Relaxed point defects in MgAl6O10 (Cm)

Each is one defect in a periodic cell, named by the atoms that it adds and removes. Nearby atoms may have rearranged, and its site needn't be the most stable one. Unless it was free, the lattice is the bulk crystal's, which may come from another functional.

One interstitial Li atom (Al72LiMg12O120), relaxed in r2SCAN with the lattice free:
205
Lattice="-9.7787 0 -0.0061 -4.8893 8.5072 -0.0031 3.3978 0 -22.9221" pbc="T T T"
Mg -1.483 2.831 -22.914
Mg -6.373 5.666 -22.901
Mg -11.262 8.502 -22.921
O -2.376 1.267 -22.204
O -7.266 1.559 -22.207
O 0.313 2.831 -22.199
O -7.267 4.101 -22.204
O -2.376 4.395 -22.204
O -4.574 5.666 -22.199
O -2.376 6.938 -22.204
O -7.267 7.232 -22.204
O -9.465 8.502 -22.205
O -4.736 2.83 -22.093
O -9.627 5.666 -22.096
O -4.736 8.503 -22.093
Al -3.923 1.41 -21.131
Al 0.967 1.415 -21.127
Al -6.371 2.83 -21.132
Al -8.813 4.246 -21.134
Al -3.922 4.25 -21.13
Al -1.482 5.666 -21.129
Al -8.813 7.087 -21.134
Al -3.922 7.082 -21.13
Al -6.371 8.503 -21.132
O -8.001 2.83 -20.129
O -3.11 5.666 -20.125
O -8.001 8.503 -20.129
O -0.576 1.258 -19.983
O -5.466 1.568 -19.986
O -3.281 2.831 -19.986
O -5.466 4.093 -19.986
O -0.576 4.403 -19.983
O -8.17 5.666 -19.99
O -10.355 6.929 -19.989
O -5.466 7.239 -19.986
O -3.281 8.502 -19.986
Mg -1.473 2.831 -19.356
Mg -6.363 5.666 -19.359
Mg -11.252 8.502 -19.362
Al -4.736 2.831 -18.8
Al -9.625 5.666 -18.804
Al -4.736 8.502 -18.8
Mg -8.002 2.83 -18.214
Mg -3.112 5.666 -18.211
Mg -8.002 8.502 -18.214
O 0.878 1.254 -17.507
O -4.012 1.571 -17.51
O -6.188 2.831 -17.515
O -4.012 4.09 -17.51
O -8.901 4.407 -17.513
O -1.299 5.666 -17.512
O -8.901 6.926 -17.513
O -4.012 7.243 -17.51
O -6.188 8.502 -17.515
O -1.464 2.831 -17.365
O -6.353 5.666 -17.368
O -11.243 8.502 -17.371
Al -5.55 1.424 -16.446
Al -0.661 1.401 -16.443
Al -3.113 2.831 -16.434
Al -5.55 4.237 -16.446
Al -0.661 4.26 -16.443
Al -8.002 5.666 -16.437
Al -10.439 7.073 -16.449
Al -5.55 7.096 -16.446
Al -3.113 8.502 -16.434
O -7.142 1.329 -15.352
O -4.739 2.83 -15.362
O -7.142 4.332 -15.352
O -9.628 5.666 -15.365
O -7.142 7 -15.352
O -4.739 8.502 -15.362
O -2.253 1.497 -15.349
O 0.075 2.831 -15.306
O -2.253 4.165 -15.349
O -4.814 5.666 -15.309
O -2.253 7.168 -15.349
O -9.704 8.502 -15.312
Al -7.962 2.83 -14.654
Al -3.073 5.666 -14.651
Al -7.962 8.502 -14.654
Al -1.382 2.831 -14.016
Al -6.271 5.666 -14.019
Al -11.161 8.502 -14.022
Al -4.813 2.83 -13.509
Al -9.702 5.666 -13.514
Al -4.813 8.503 -13.509
O -5.739 1.413 -13.061
O -0.85 1.412 -13.058
O -5.738 4.247 -13.061
O -0.85 4.25 -13.058
O -10.629 7.082 -13.064
O -5.738 7.085 -13.061
O -3.056 2.831 -13.021
O -7.945 5.666 -13.024
O -3.056 8.502 -13.021
O -7.93 2.83 -12.932
O -3.043 5.666 -12.928
O -7.93 8.503 -12.932
Al -7.252 1.414 -11.855
Al -2.363 1.412 -11.852
Al -7.25 4.247 -11.854
Al -2.364 4.249 -11.851
Al -7.25 7.086 -11.854
Al -2.364 7.083 -11.851
O -6.542 2.83 -10.755
O -1.689 2.829 -10.809
O -11.432 5.666 -10.762
O -6.574 5.666 -10.813
O -11.467 8.504 -10.815
O -6.542 8.502 -10.755
O -8.774 1.412 -10.719
O -3.885 1.413 -10.716
O -8.77 4.246 -10.722
O -3.883 4.247 -10.714
O -8.77 7.086 -10.722
O -3.883 7.085 -10.714
Al -4.793 2.83 -10.201
Al -9.681 5.666 -10.225
Al -4.793 8.502 -10.201
Al -8.242 2.827 -9.701
Al -3.359 5.666 -9.697
Al -8.242 8.506 -9.701
Al -6.559 0.003 -9.061
Al -1.67 2.822 -9.058
Al -6.543 5.666 -9.062
O -9.685 2.843 -8.473
O -4.785 5.666 -8.469
O -9.685 8.49 -8.473
O -2.515 1.282 -8.441
O -7.404 1.543 -8.444
O -4.883 2.83 -8.374
O -7.401 4.134 -8.443
O -2.502 4.37 -8.44
O -9.773 5.666 -8.395
O -12.281 6.963 -8.446
O -7.401 7.199 -8.443
O -4.883 8.503 -8.374
Al -1.6 0 -7.271
Al -8.972 1.377 -7.254
Al -4.082 1.448 -7.251
Al -6.489 2.825 -7.274
Al -4.094 4.219 -7.251
Al -8.969 4.262 -7.317
Al -11.398 5.666 -7.334
Al -8.969 7.071 -7.317
Al -4.094 7.113 -7.251
O -5.701 1.406 -6.4
O -0.811 1.419 -6.397
O -3.252 2.838 -6.392
O -5.713 4.247 -6.398
O -10.568 4.294 -6.367
O -8.197 5.666 -6.363
O -10.568 7.038 -6.367
O -5.713 7.086 -6.398
O -13.03 8.495 -6.399
O -8.162 2.836 -6.298
O -3.262 5.666 -6.294
O -8.162 8.497 -6.298
Al -1.621 2.834 -5.729
Al -6.518 5.666 -5.732
Al -11.4 8.498 -5.735
Li -9.778 5.666 -5.071
Al -8.149 2.835 -4.437
Al -3.251 5.666 -4.433
Al -8.149 8.498 -4.437
O -1.619 2.838 -3.938
O -8.982 4.291 -3.87
O -11.356 5.666 -3.869
O -6.521 5.666 -3.94
O -8.982 7.042 -3.87
O -11.397 8.495 -3.944
O -8.962 1.42 -3.832
O -4.072 1.405 -3.829
O -6.522 2.839 -3.826
O -4.059 4.249 -3.828
O -4.059 7.083 -3.828
O -6.522 8.493 -3.826
Al -8.174 0 -2.913
Al -5.689 1.443 -2.91
Al -0.799 1.383 -2.907
Al -3.284 2.826 -2.91
Al -5.68 4.225 -2.909
Al -10.584 4.255 -2.857
Al -8.15 5.666 -2.856
Al -10.584 7.078 -2.857
Al -5.68 7.108 -2.909
O -4.885 2.831 -1.911
O -9.774 5.666 -1.901
O -4.885 8.502 -1.911
O -9.962 2.837 -1.751
O -5.09 5.666 -1.751
O -9.962 8.495 -1.751
O -7.224 1.228 -1.75
O -2.335 1.597 -1.747
O -2.337 4.082 -1.742
O -7.238 4.422 -1.745
O -7.238 6.911 -1.745
O -12.116 7.25 -1.749
Mg -3.241 0.008 -1.156
Mg -8.13 2.818 -1.159
Mg -3.263 5.666 -1.155
Al -6.509 5.666 -0.551
Al -11.4 8.503 -0.555
Al -1.621 2.829 -0.549
